Relaxed surfaces of VAgCs2S4 (Fddd)

Miller indices refer to the conventional cell with roughly a = 5.9 Å, b = 13.9 Å, c = 24.2 Å. A slab's termination, or an adsorbate's site, needn't be the most stable one. Unless it was free, the lattice is the bulk crystal's, which may come from another functional.

A (001) slab (2 Ag, 4 Cs, 8 S and 2 V atoms), relaxed in r2SCAN+rVV10:
16
Lattice="5.7692 0 0 2.8846 6.9202 0 0 0 25.8721" pbc="T T F"
Cs 2.163 1.73 8.309
S 5.313 3.885 8.656
S 7.668 6.496 8.656
Ag 3.606 5.19 9.909
V 6.49 5.19 9.924
S 1.919 3.897 11.206
S 5.293 6.483 11.206
Cs 5.048 1.73 11.739
Cs 3.606 5.19 14.133
S 3.361 0.437 14.667
S 6.735 3.023 14.667
V 2.163 1.73 15.948
Ag 5.048 1.73 15.963
S 0.986 0.425 17.217
S 3.341 3.035 17.217
Cs 6.49 5.19 17.564

A (001) slab (4 Ag, 8 Cs, 16 S and 4 V atoms), relaxed in r2SCAN+rVV10:
32
Lattice="5.7692 0 0 0 13.7975 0 0 0 26.5863" pbc="T T F"
Cs 0.173 1.958 8.691
Cs 2.712 8.856 8.691
S 5.485 6.618 8.988
S 3.169 13.517 8.988
S 3.114 4.028 9.091
S 5.54 10.927 9.091
V 4.292 5.386 10.303
V 4.362 12.284 10.303
Ag 1.407 5.36 10.352
Ag 1.478 12.259 10.352
S 3.114 6.765 11.516
S 5.54 13.664 11.516
S 5.435 4.15 11.673
S 3.219 11.049 11.673
Cs 2.665 1.825 12.084
Cs 0.219 8.724 12.084
Cs 3.104 5.031 14.502
Cs 5.55 11.93 14.502
S 0.334 2.706 14.914
S 2.55 9.604 14.914
S 2.655 0.091 15.07
S 0.229 6.99 15.07
Ag 4.362 1.496 16.234
Ag 4.291 8.394 16.234
V 1.477 1.47 16.283
V 1.407 8.369 16.283
S 2.655 2.827 17.496
S 0.229 9.726 17.496
S 0.285 0.237 17.598
S 2.6 7.136 17.598
Cs 5.596 4.898 17.895
Cs 3.058 11.797 17.895

A (012) slab (6 Ag, 12 Cs, 24 S and 6 V atoms), relaxed in r2SCAN+rVV10 with the first 20 atoms held:
48
Lattice="5.7692 0 0 2.8846 18.2768 0 0 0 31.304" pbc="T T F"
S 2.417 5.727 12.71
Cs 6.49 16.168 13.188
Cs 2.163 2.108 13.597
S 6.237 12.549 14.075
S 4.795 7.694 14.406
V 3.606 5.879 14.522
Ag 6.49 5.879 14.522
S 4.795 4.064 14.638
S 3.353 17.486 14.969
Cs 2.163 9.65 15.448
Cs 3.606 13.867 15.856
S 2.417 6.031 16.335
S 3.859 1.176 16.666
Ag 5.048 17.638 16.782
V 7.933 17.638 16.782
S 6.743 15.823 16.898
S 5.301 10.968 17.229
Cs 0.721 3.132 17.707
Cs 5.048 7.349 18.116
S 3.353 17.79 18.594
S 5.474 0.409 8.246
Cs 7.88 15.234 9.214
Ag 3.695 0.562 9.965
S 1.994 2.39 9.991
V 0.822 0.548 10.053
S 4.9 17.005 10.188
S 6.112 12.298 10.436
Cs 4.971 4.055 10.991
Cs 6.649 8.845 11.567
S 5.352 0.678 11.862
Ag 2.108 12.418 12.194
S 3.8 14.231 12.233
V 4.994 12.422 12.284
S 3.818 10.594 12.428
S 7.72 12.923 18.876
V 6.544 11.095 19.02
S 1.97 9.286 19.071
Ag 3.661 11.1 19.11
S 3.302 4.563 19.442
Cs 4.89 14.672 19.737
Cs 3.683 1.185 20.313
S 5.426 11.22 20.868
S 6.639 6.512 21.116
S 0.891 2.851 21.313
V 2.062 4.693 21.251
Ag 4.959 4.678 21.339
Cs 3.658 8.283 22.09
S 3.18 4.832 23.058
